Relaxed structures from a DFT study of P at the coincidence interface of Rh(111) with N-terminated TiN(111)

They can include metastable forms and reference structures, such as a clean host or a free molecule. Learned potentials proposed many of the starting structures, and made any amorphous part.

A periodic cell (N52PRh95Ti39), relaxed in r2SCAN with the first 42 atoms held:
187
Lattice="10.7495 0 0 -5.3747 9.3093 0 -5.3747 3.1031 21.6533" pbc="T T T"
Ti 5.374 3.112 17.783
Ti -2.484 3.81 17.783
Ti 0.38 4.551 17.793
Ti 3.301 5.223 17.793
Ti -4.519 5.936 17.786
Ti -1.626 6.723 17.834
Ti 1.259 7.416 17.793
Ti -6.606 8.067 17.834
Ti -0.823 9.596 17.786
Ti -8.7 10.267 17.783
Ti -5.842 10.967 17.786
Ti -2.952 11.709 17.834
Ti -3.728 8.833 17.927
N 0.761 2.892 18.72
N 3.7 3.566 18.724
N -1.254 5.034 18.724
N 1.647 5.73 18.673
N -6.202 6.382 18.72
N -0.368 7.916 18.72
N 2.494 8.59 18.724
N -3.282 7.118 18.843
N -5.437 9.304 18.843
N -2.466 10.077 18.843
N -4.146 4.289 18.853
N 0.416 10.743 18.853
N -7.455 11.467 18.853
Rh -2.357 3.338 20.601
Rh 0.396 3.372 20.629
Rh 3.08 3.438 20.626
Rh -5.03 3.458 20.601
Rh -1.055 5.634 20.626
Rh -6.436 5.826 20.629
Rh -3.788 5.757 20.551
Rh -2.447 7.959 20.623
Rh 0.23 7.992 20.629
Rh -7.835 8.117 20.626
Rh -5.126 8.16 20.623
Rh -1.035 10.319 20.551
Rh -9.172 10.393 20.601
Rh -6.362 10.422 20.551
Rh -3.612 10.38 20.623
Rh 1.647 5.73 20.652
Rh 2.97 1.83 1.127
Rh 0.286 1.86 1.13
Rh 5.684 1.85 1.149
Rh 4.317 4.146 1.145
Rh 1.606 4.168 1.125
Rh 7.015 4.18 1.147
Rh -2.398 6.535 1.125
Rh 3.022 6.486 1.126
Rh 5.678 6.492 1.132
Rh 0.306 6.55 1.121
Rh -1.027 8.847 1.131
Rh 1.687 8.842 1.147
Rh 4.363 8.832 1.133
Rh 8.368 1.858 1.152
Rh -1.066 4.211 1.151
Rh -3.73 8.836 1.152
Rh -1.041 1.065 3.33
Rh 1.642 1.076 3.313
Rh 4.328 1.086 3.313
Rh 7.022 1.073 3.33
Rh -2.373 3.408 3.327
Rh 0.296 3.408 3.308
Rh 2.977 3.419 3.315
Rh 5.677 3.421 3.316
Rh -3.72 5.745 3.322
Rh -1.036 5.739 3.317
Rh 1.643 5.742 3.319
Rh 4.329 5.745 3.315
Rh -5.071 8.059 3.319
Rh -2.383 8.066 3.314
Rh 0.302 8.062 3.313
Rh 2.99 8.057 3.332
Rh -1.046 2.619 5.52
Rh 1.614 2.646 5.467
Rh 4.332 2.66 5.466
Rh 7.043 2.654 5.475
Rh -2.38 4.959 5.516
Rh 0.296 4.953 5.51
Rh 2.989 4.972 5.508
Rh 5.687 4.974 5.505
Rh -3.72 7.295 5.522
Rh -1.041 7.276 5.492
Rh 1.637 7.295 5.511
Rh 4.336 7.296 5.525
Rh -5.068 9.611 5.532
Rh -2.385 9.621 5.503
Rh 0.299 9.629 5.501
Rh 2.981 9.618 5.54
Rh 2.968 1.932 7.612
Rh 5.674 1.948 7.622
Rh 0.318 1.828 7.717
Rh 8.34 1.823 7.729
Rh -1.013 4.13 7.713
Rh -3.678 4.212 7.701
Rh 1.644 4.19 7.691
Rh 4.348 4.276 7.682
Rh -2.358 6.492 7.695
Rh 0.292 6.494 7.691
Rh 2.971 6.545 7.707
Rh -5.049 6.567 7.719
Rh -3.726 8.845 7.703
Rh -1.072 8.835 7.714
Rh 1.597 8.848 7.72
Rh 4.315 8.854 7.738
P -1.074 10.485 9.322
Rh -2.413 3.276 9.884
Rh 0.439 3.268 9.883
Rh 3.136 3.466 9.876
Rh 5.72 3.592 9.871
Rh -1.022 5.574 9.886
Rh -3.681 5.716 9.907
Rh 1.653 5.718 9.862
Rh 4.35 5.891 9.882
Rh -2.399 7.913 9.925
Rh 0.189 7.939 9.887
Rh 2.862 8.147 9.887
Rh -5.055 8.225 9.923
Rh -3.286 10.339 9.985
Rh -6.517 10.378 9.963
Rh 1.107 10.389 9.996
N -2.027 2.134 11.659
N -4.171 4.316 11.701
N -3.303 7.172 11.683
N -5.378 9.294 11.686
N 0.803 2.859 11.799
N 3.683 3.509 11.813
N -1.255 5.067 11.797
N 1.65 5.721 11.843
N 4.546 6.418 11.797
N -0.406 7.897 11.811
N 2.519 8.576 11.806
N -2.505 10.025 11.833
N 0.396 10.718 11.851
Ti 7.047 2.63 12.633
Ti -0.847 3.381 12.677
Ti 2.044 4.035 12.716
Ti 4.923 4.73 12.686
Ti -2.938 5.52 12.734
Ti -0.006 6.227 12.723
Ti 2.908 6.909 12.724
Ti -4.974 7.639 12.736
Ti 0.862 9.055 12.716
Ti -6.995 9.79 12.733
Ti -4.144 10.491 12.74
Ti 4.126 1.861 12.818
Ti -2.078 8.344 12.754
N -2.489 3.809 14.027
N 2.454 2.381 14.1
N 5.377 3.105 14.057
N 0.403 4.532 14.081
N 3.304 5.242 14.085
N -4.55 5.972 14.057
N -1.67 6.684 14.075
N 1.237 7.397 14.093
N -6.61 8.113 14.069
N -3.737 8.823 14.086
N -0.843 9.537 14.095
N 2.075 10.265 14.058
N -5.799 10.971 14.068
Ti -4.146 4.281 15.238
Ti -7.458 11.47 15.246
Ti 0.797 2.847 15.264
Ti 3.717 3.559 15.275
Ti -1.273 5.019 15.261
Ti 1.645 5.724 15.259
Ti -6.185 6.431 15.26
Ti -3.312 7.166 15.299
Ti -0.422 7.896 15.272
Ti 2.501 8.604 15.27
Ti -5.375 9.291 15.295
Ti -2.51 10.017 15.314
Ti 0.43 10.743 15.266
N 2.056 4.054 16.439
N -0.009 6.205 16.438
N 2.892 6.919 16.436
N -3.726 2.627 16.472
N -0.847 3.338 16.457
N 4.963 4.767 16.459
N -2.904 5.483 16.471
N -4.962 7.641 16.501
N -2.085 8.355 16.505
N 0.825 9.078 16.462
N -7.04 9.794 16.471
N -4.145 10.492 16.506
N -1.24 11.218 16.477

A periodic cell (N52PRh95Ti39), relaxed in r2SCAN with the first 42 atoms held:
187
Lattice="10.7495 0 0 -5.3747 9.3093 0 -5.3747 3.1031 21.6533" pbc="T T T"
Ti 5.374 3.112 17.783
Ti -2.484 3.81 17.783
Ti 0.38 4.551 17.793
Ti 3.301 5.223 17.793
Ti -4.519 5.936 17.786
Ti -1.626 6.723 17.834
Ti 1.259 7.416 17.793
Ti -6.606 8.067 17.834
Ti -0.823 9.596 17.786
Ti -8.7 10.267 17.783
Ti -5.842 10.967 17.786
Ti -2.952 11.709 17.834
Ti -3.728 8.833 17.927
N 0.761 2.892 18.72
N 3.7 3.566 18.724
N -1.254 5.034 18.724
N 1.647 5.73 18.673
N -6.202 6.382 18.72
N -0.368 7.916 18.72
N 2.494 8.59 18.724
N -3.282 7.118 18.843
N -5.437 9.304 18.843
N -2.466 10.077 18.843
N -4.146 4.289 18.853
N 0.416 10.743 18.853
N -7.455 11.467 18.853
Rh -2.357 3.338 20.601
Rh 0.396 3.372 20.629
Rh 3.08 3.438 20.626
Rh -5.03 3.458 20.601
Rh -1.055 5.634 20.626
Rh -6.436 5.826 20.629
Rh -3.788 5.757 20.551
Rh -2.447 7.959 20.623
Rh 0.23 7.992 20.629
Rh -7.835 8.117 20.626
Rh -5.126 8.16 20.623
Rh -1.035 10.319 20.551
Rh -9.172 10.393 20.601
Rh -6.362 10.422 20.551
Rh -3.612 10.38 20.623
Rh 1.647 5.73 20.652
Rh 2.991 1.819 1.127
Rh 5.704 1.84 1.149
Rh 0.31 1.853 1.128
Rh 4.34 4.135 1.143
Rh -1.041 4.207 1.146
Rh 1.633 4.156 1.135
Rh -2.378 6.526 1.132
Rh 0.325 6.54 1.125
Rh 3.044 6.474 1.126
Rh 5.699 6.482 1.134
Rh -1.01 8.836 1.132
Rh 1.705 8.832 1.146
Rh 4.383 8.822 1.13
Rh 8.388 1.851 1.151
Rh 7.037 4.171 1.152
Rh -3.71 8.827 1.154
Rh -1 1.051 3.315
Rh 1.685 1.062 3.32
Rh 4.361 1.069 3.316
Rh 7.058 1.06 3.322
Rh -2.337 3.397 3.329
Rh 0.349 3.391 3.311
Rh 3.022 3.401 3.321
Rh 5.718 3.4 3.324
Rh -3.686 5.726 3.329
Rh -1.005 5.725 3.333
Rh 1.675 5.716 3.314
Rh 4.368 5.724 3.321
Rh -5.033 8.043 3.32
Rh -2.35 8.049 3.322
Rh 0.33 8.045 3.313
Rh 3.027 8.034 3.322
Rh -0.964 2.611 5.47
Rh 1.707 2.612 5.516
Rh 4.373 2.635 5.478
Rh 7.081 2.618 5.498
Rh -2.337 4.932 5.536
Rh 0.348 4.926 5.514
Rh 3.038 4.948 5.518
Rh 5.732 4.943 5.514
Rh 1.682 7.245 5.471
Rh -3.672 7.266 5.531
Rh -0.993 7.269 5.526
Rh 4.385 7.271 5.527
Rh -5.011 9.591 5.522
Rh -2.325 9.598 5.53
Rh 0.343 9.608 5.489
Rh 3.045 9.584 5.494
Rh -2.267 1.802 7.644
Rh 1.651 8.786 7.632
Rh 0.418 1.816 7.702
Rh 3.101 1.86 7.707
Rh 5.735 1.894 7.658
Rh -0.96 4.095 7.707
Rh -3.624 4.191 7.738
Rh 1.722 4.16 7.712
Rh 4.402 4.21 7.695
Rh -4.998 6.503 7.72
Rh -2.303 6.469 7.724
Rh 0.35 6.453 7.696
Rh 3.019 6.516 7.703
Rh -6.342 8.787 7.707
Rh -3.649 8.824 7.702
Rh -1.009 8.825 7.743
P 1.743 10.346 9.35
Rh 0.453 3.287 9.885
Rh 3.163 3.425 9.882
Rh 5.773 3.57 9.908
Rh -0.988 5.535 9.88
Rh 1.699 5.712 9.866
Rh 4.368 5.843 9.885
Rh 0.229 7.905 9.906
Rh -2.336 7.986 9.902
Rh -4.991 8.05 9.888
Rh 2.864 8.272 9.89
Rh -6.168 10.275 9.928
Rh -3.431 10.355 9.918
Rh -2.403 3.02 9.954
Rh -3.609 5.708 9.966
Rh -0.534 10.416 10.004
N -4.193 4.341 11.693
N -3.336 7.174 11.65
N -5.423 9.302 11.667
N -2.555 10.013 11.732
N -2.104 2.177 11.783
N 0.766 2.889 11.814
N 3.64 3.56 11.818
N -1.285 5.075 11.8
N 1.625 5.738 11.844
N 4.526 6.44 11.789
N -0.441 7.897 11.803
N 2.461 8.599 11.83
N 0.334 10.736 11.816
Ti 4.053 1.874 12.725
Ti 6.965 2.647 12.672
Ti -0.889 3.401 12.696
Ti 2.007 4.06 12.733
Ti 4.896 4.757 12.703
Ti -2.959 5.526 12.75
Ti -0.034 6.237 12.727
Ti 2.886 6.932 12.712
Ti -5 7.656 12.743
Ti -2.127 8.347 12.747
Ti 0.804 9.072 12.732
Ti -7.045 9.82 12.715
Ti -4.185 10.512 12.722
N -2.517 3.837 14.049
N 2.433 2.385 14.084
N 5.34 3.115 14.059
N 0.379 4.544 14.09
N 3.28 5.259 14.085
N -4.574 5.984 14.057
N -1.69 6.699 14.072
N 1.21 7.41 14.092
N -6.635 8.121 14.071
N -3.76 8.837 14.066
N -0.879 9.555 14.08
N 2.033 10.279 14.059
N -5.821 10.977 14.07
Ti 0.777 2.86 15.269
Ti 3.699 3.561 15.268
Ti -4.164 4.301 15.252
Ti -1.291 5.033 15.264
Ti 1.634 5.741 15.261
Ti -6.202 6.44 15.264
Ti -3.333 7.179 15.296
Ti -0.448 7.899 15.274
Ti 2.48 8.618 15.266
Ti -5.391 9.302 15.288
Ti -2.529 10.022 15.292
Ti 0.396 10.755 15.259
Ti -7.482 11.479 15.252
N 2.042 4.059 16.438
N -0.022 6.216 16.44
N 2.879 6.928 16.438
N -3.743 2.632 16.47
N -0.858 3.343 16.46
N 4.947 4.772 16.459
N -2.918 5.489 16.474
N -4.974 7.649 16.501
N -2.098 8.364 16.504
N 0.808 9.086 16.457
N -7.053 9.8 16.47
N -4.158 10.499 16.499
N -1.257 11.224 16.473

A periodic cell (N52PRh95Ti39), relaxed in r2SCAN with the first 42 atoms held:
187
Lattice="10.7495 0 0 -5.3747 9.3093 0 -5.3747 3.1031 21.6533" pbc="T T T"
Ti 5.374 3.112 17.783
Ti -2.484 3.81 17.783
Ti 0.38 4.551 17.793
Ti 3.301 5.223 17.793
Ti -4.519 5.936 17.786
Ti -1.626 6.723 17.834
Ti 1.259 7.416 17.793
Ti -6.606 8.067 17.834
Ti -0.823 9.596 17.786
Ti -8.7 10.267 17.783
Ti -5.842 10.967 17.786
Ti -2.952 11.709 17.834
Ti -3.728 8.833 17.927
N 0.761 2.892 18.72
N 3.7 3.566 18.724
N -1.254 5.034 18.724
N 1.647 5.73 18.673
N -6.202 6.382 18.72
N -0.368 7.916 18.72
N 2.494 8.59 18.724
N -3.282 7.118 18.843
N -5.437 9.304 18.843
N -2.466 10.077 18.843
N -4.146 4.289 18.853
N 0.416 10.743 18.853
N -7.455 11.467 18.853
Rh -2.357 3.338 20.601
Rh 0.396 3.372 20.629
Rh 3.08 3.438 20.626
Rh -5.03 3.458 20.601
Rh -1.055 5.634 20.626
Rh -6.436 5.826 20.629
Rh -3.788 5.757 20.551
Rh -2.447 7.959 20.623
Rh 0.23 7.992 20.629
Rh -7.835 8.117 20.626
Rh -5.126 8.16 20.623
Rh -1.035 10.319 20.551
Rh -9.172 10.393 20.601
Rh -6.362 10.422 20.551
Rh -3.612 10.38 20.623
Rh 1.647 5.73 20.652
Rh 0.293 1.841 1.131
Rh 2.981 1.806 1.127
Rh 1.616 4.139 1.125
Rh 4.327 4.116 1.145
Rh -1.058 4.191 1.148
Rh 7.023 4.154 1.149
Rh -2.389 6.513 1.129
Rh 0.314 6.526 1.125
Rh 3.029 6.456 1.126
Rh 5.686 6.467 1.129
Rh -3.722 8.815 1.149
Rh -1.019 8.822 1.127
Rh 1.692 8.815 1.143
Rh 4.369 8.809 1.126
Rh 5.691 1.823 1.154
Rh 8.373 1.838 1.151
Rh -1.03 1.034 3.316
Rh 1.652 1.043 3.312
Rh 4.341 1.045 3.317
Rh 7.03 1.028 3.326
Rh -2.361 3.368 3.334
Rh 0.32 3.371 3.319
Rh 2.995 3.369 3.327
Rh 5.694 3.361 3.326
Rh -3.701 5.699 3.316
Rh -1.021 5.7 3.33
Rh 1.658 5.691 3.318
Rh 4.347 5.689 3.309
Rh -5.057 8.02 3.307
Rh -2.367 8.027 3.31
Rh 0.314 8.012 3.311
Rh 3.002 8.006 3.318
Rh -1.022 2.562 5.52
Rh 1.663 2.575 5.517
Rh 4.36 2.58 5.522
Rh 7.045 2.561 5.519
Rh -2.363 4.895 5.525
Rh 0.319 4.899 5.512
Rh 3.013 4.903 5.512
Rh 5.712 4.878 5.469
Rh -3.695 7.236 5.489
Rh -1.027 7.238 5.521
Rh 1.655 7.234 5.512
Rh 4.354 7.218 5.48
Rh -5.061 9.56 5.497
Rh -2.354 9.578 5.486
Rh 0.306 9.562 5.511
Rh 2.983 9.558 5.483
Rh 5.732 6.412 7.62
Rh 4.318 8.742 7.64
Rh -3.695 8.784 7.645
Rh 8.407 1.708 7.714
Rh 0.342 1.766 7.724
Rh 3.032 1.826 7.701
Rh 5.677 1.797 7.718
Rh -0.998 4.065 7.716
Rh 1.682 4.12 7.705
Rh 7.099 4.071 7.696
Rh 4.389 4.166 7.691
Rh -2.351 6.407 7.722
Rh 0.307 6.434 7.709
Rh 2.995 6.44 7.697
Rh -1.082 8.773 7.718
Rh 1.605 8.755 7.688
P -5.03 7.942 9.374
Rh 5.785 3.344 9.842
Rh -2.213 3.076 9.92
Rh 0.423 3.26 9.886
Rh 3.128 3.448 9.878
Rh -3.623 5.444 9.94
Rh -1.021 5.551 9.883
Rh 1.672 5.667 9.863
Rh 4.482 5.976 9.894
Rh -2.699 7.861 9.939
Rh 0.145 7.955 9.886
Rh 2.824 8.029 9.895
Rh 1.587 10.283 9.851
Rh -3.522 10.366 9.915
Rh -6.086 9.917 9.999
Rh -0.973 10.405 9.963
N -4.174 4.377 11.665
N -2.517 10.069 11.699
N 0.373 10.733 11.684
N -2.066 2.214 11.755
N 0.781 2.906 11.819
N 3.662 3.588 11.801
N -1.263 5.096 11.812
N 1.644 5.758 11.843
N 4.566 6.493 11.83
N -3.337 7.229 11.782
N -0.42 7.915 11.801
N 2.504 8.608 11.79
N -5.407 9.341 11.829
Ti 6.991 2.678 12.615
Ti 4.099 1.905 12.728
Ti -0.866 3.425 12.713
Ti 2.032 4.079 12.728
Ti 4.913 4.794 12.681
Ti -2.938 5.562 12.733
Ti -0.013 6.261 12.73
Ti 2.906 6.948 12.722
Ti -2.087 8.384 12.733
Ti 0.848 9.095 12.69
Ti -7.03 9.859 12.731
Ti -4.158 10.546 12.744
Ti -4.977 7.697 12.826
N 5.365 3.13 14.026
N -2.507 3.85 14.046
N 2.043 10.299 14.039
N 2.462 2.406 14.079
N 0.395 4.562 14.093
N 3.298 5.275 14.085
N -4.556 5.992 14.077
N -1.672 6.72 14.081
N 1.228 7.428 14.085
N -6.631 8.143 14.097
N -3.73 8.87 14.094
N -0.848 9.579 14.063
N -5.807 11.008 14.089
Ti -4.155 4.309 15.24
Ti 0.41 10.77 15.243
Ti -2.103 2.186 15.25
Ti 0.796 2.879 15.275
Ti 3.718 3.575 15.263
Ti -1.279 5.047 15.27
Ti 1.642 5.751 15.261
Ti -6.195 6.447 15.281
Ti -3.313 7.198 15.31
Ti -0.426 7.927 15.266
Ti 2.486 8.63 15.261
Ti -5.386 9.324 15.315
Ti -2.51 10.044 15.294
N 2.052 4.069 16.438
N -0.013 6.227 16.437
N 2.885 6.938 16.44
N -3.735 2.639 16.468
N -0.851 3.355 16.458
N 4.957 4.779 16.46
N -2.908 5.497 16.474
N -4.965 7.658 16.509
N -2.085 8.374 16.505
N 0.814 9.099 16.457
N -7.049 9.811 16.474
N -4.146 10.511 16.505
N -1.243 11.235 16.471

A periodic cell (N52PRh95Ti39), relaxed in r2SCAN with the first 42 atoms held:
187
Lattice="10.7495 0 0 -5.3747 9.3093 0 -5.3747 3.1031 21.6533" pbc="T T T"
Ti 5.374 3.112 17.783
Ti -2.484 3.81 17.783
Ti 0.38 4.551 17.793
Ti 3.301 5.223 17.793
Ti -4.519 5.936 17.786
Ti -1.626 6.723 17.834
Ti 1.259 7.416 17.793
Ti -6.606 8.067 17.834
Ti -0.823 9.596 17.786
Ti -8.7 10.267 17.783
Ti -5.842 10.967 17.786
Ti -2.952 11.709 17.834
Ti -3.728 8.833 17.927
N 0.761 2.892 18.72
N 3.7 3.566 18.724
N -1.254 5.034 18.724
N 1.647 5.73 18.673
N -6.202 6.382 18.72
N -0.368 7.916 18.72
N 2.494 8.59 18.724
N -3.282 7.118 18.843
N -5.437 9.304 18.843
N -2.466 10.077 18.843
N -4.146 4.289 18.853
N 0.416 10.743 18.853
N -7.455 11.467 18.853
Rh -2.357 3.338 20.601
Rh 0.396 3.372 20.629
Rh 3.08 3.438 20.626
Rh -5.03 3.458 20.601
Rh -1.055 5.634 20.626
Rh -6.436 5.826 20.629
Rh -3.788 5.757 20.551
Rh -2.447 7.959 20.623
Rh 0.23 7.992 20.629
Rh -7.835 8.117 20.626
Rh -5.126 8.16 20.623
Rh -1.035 10.319 20.551
Rh -9.172 10.393 20.601
Rh -6.362 10.422 20.551
Rh -3.612 10.38 20.623
Rh 1.647 5.73 20.652
Rh 2.999 1.836 1.129
Rh 0.317 1.867 1.133
Rh 4.346 4.15 1.15
Rh -1.035 4.221 1.144
Rh 1.638 4.172 1.121
Rh -2.372 6.542 1.129
Rh 3.052 6.493 1.125
Rh 5.704 6.496 1.133
Rh 0.335 6.56 1.126
Rh -3.703 8.843 1.15
Rh 4.391 8.84 1.129
Rh -1.002 8.853 1.131
Rh 1.715 8.853 1.147
Rh 5.71 1.857 1.151
Rh 8.398 1.869 1.153
Rh 7.044 4.184 1.155
Rh -0.979 1.084 3.319
Rh 1.696 1.086 3.32
Rh 4.375 1.105 3.316
Rh 7.074 1.099 3.325
Rh -2.327 3.43 3.336
Rh 0.357 3.415 3.297
Rh 3.03 3.425 3.328
Rh 5.722 3.431 3.335
Rh 1.695 5.748 3.31
Rh -3.674 5.753 3.325
Rh -0.988 5.757 3.323
Rh 4.379 5.751 3.321
Rh -5.018 8.066 3.322
Rh -2.336 8.077 3.315
Rh 0.351 8.079 3.308
Rh 3.045 8.069 3.323
Rh -0.969 2.635 5.504
Rh 1.708 2.639 5.511
Rh 4.402 2.665 5.521
Rh 7.094 2.663 5.516
Rh 0.368 4.939 5.468
Rh -2.309 4.982 5.527
Rh 3.054 4.982 5.511
Rh 5.756 4.992 5.523
Rh -3.65 7.309 5.533
Rh -0.971 7.314 5.499
Rh 1.716 7.312 5.479
Rh 4.403 7.309 5.527
Rh -4.998 9.623 5.531
Rh -2.326 9.643 5.502
Rh 3.085 9.648 5.488
Rh 0.368 9.659 5.477
Rh 0.377 6.482 7.633
Rh 1.707 8.927 7.617
Rh 0.424 1.825 7.731
Rh -2.272 1.861 7.705
Rh 3.096 1.9 7.712
Rh 5.761 1.979 7.69
Rh -0.92 4.155 7.684
Rh 1.74 4.187 7.689
Rh -3.586 4.281 7.736
Rh 4.438 4.269 7.714
Rh 3.067 6.542 7.694
Rh -4.969 6.585 7.732
Rh -2.271 6.566 7.72
Rh -6.345 8.855 7.724
Rh -3.601 8.859 7.72
Rh -0.957 8.909 7.665
P 0.586 7.918 9.338
Rh 1.68 10.531 9.818
Rh -2.22 3.348 9.874
Rh 0.496 3.303 9.886
Rh 3.173 3.493 9.878
Rh 5.894 3.676 9.927
Rh -0.917 5.555 9.898
Rh 1.701 5.727 9.854
Rh 4.412 5.906 9.883
Rh -3.522 6.016 9.95
Rh 2.818 8.138 9.921
Rh -5.005 8.19 9.907
Rh -3.422 10.312 9.912
Rh -0.827 10.603 9.932
Rh -6.402 10.352 9.98
Rh -1.547 8.05 10.099
N -2.073 2.14 11.69
N -3.359 7.122 11.713
N -5.43 9.28 11.662
N -2.564 10.001 11.744
N 0.337 10.641 11.678
N 0.759 2.864 11.809
N 3.628 3.532 11.817
N -4.224 4.274 11.756
N -1.301 5.052 11.802
N 1.594 5.726 11.848
N 4.508 6.406 11.81
N -0.508 7.898 11.846
N 2.44 8.568 11.842
Ti 6.96 2.564 12.608
Ti 4.058 1.843 12.732
Ti -0.899 3.37 12.698
Ti 1.994 4.043 12.726
Ti 4.874 4.719 12.709
Ti -3.003 5.47 12.734
Ti -0.071 6.216 12.74
Ti 2.861 6.903 12.715
Ti -5.01 7.621 12.732
Ti -7.047 9.775 12.721
Ti -4.188 10.495 12.729
Ti -2.163 8.323 12.776
Ti 0.776 9.031 12.78
N 5.336 3.079 14.046
N -2.525 3.802 14.04
N 2.025 10.268 14.035
N 2.432 2.369 14.077
N 0.363 4.524 14.087
N 3.267 5.238 14.091
N -4.587 5.958 14.071
N -1.711 6.677 14.096
N 1.19 7.389 14.09
N -6.647 8.107 14.073
N -3.781 8.817 14.081
N -0.889 9.543 14.086
N -5.829 10.956 14.063
Ti -4.171 4.267 15.245
Ti -7.492 11.455 15.236
Ti 0.772 2.845 15.265
Ti 3.686 3.542 15.269
Ti -1.298 5.012 15.268
Ti 1.617 5.732 15.257
Ti -6.22 6.425 15.267
Ti -3.345 7.159 15.303
Ti -0.459 7.894 15.29
Ti 2.463 8.603 15.268
Ti -5.405 9.293 15.293
Ti -2.532 10.012 15.296
Ti 0.392 10.74 15.252
N 2.037 4.046 16.437
N -0.032 6.203 16.442
N 2.875 6.916 16.439
N -3.746 2.621 16.469
N -0.864 3.331 16.456
N 4.941 4.76 16.455
N -2.927 5.474 16.472
N -4.983 7.638 16.5
N -2.106 8.353 16.51
N 0.804 9.077 16.461
N -7.059 9.79 16.472
N -4.165 10.489 16.501
N -1.261 11.216 16.473
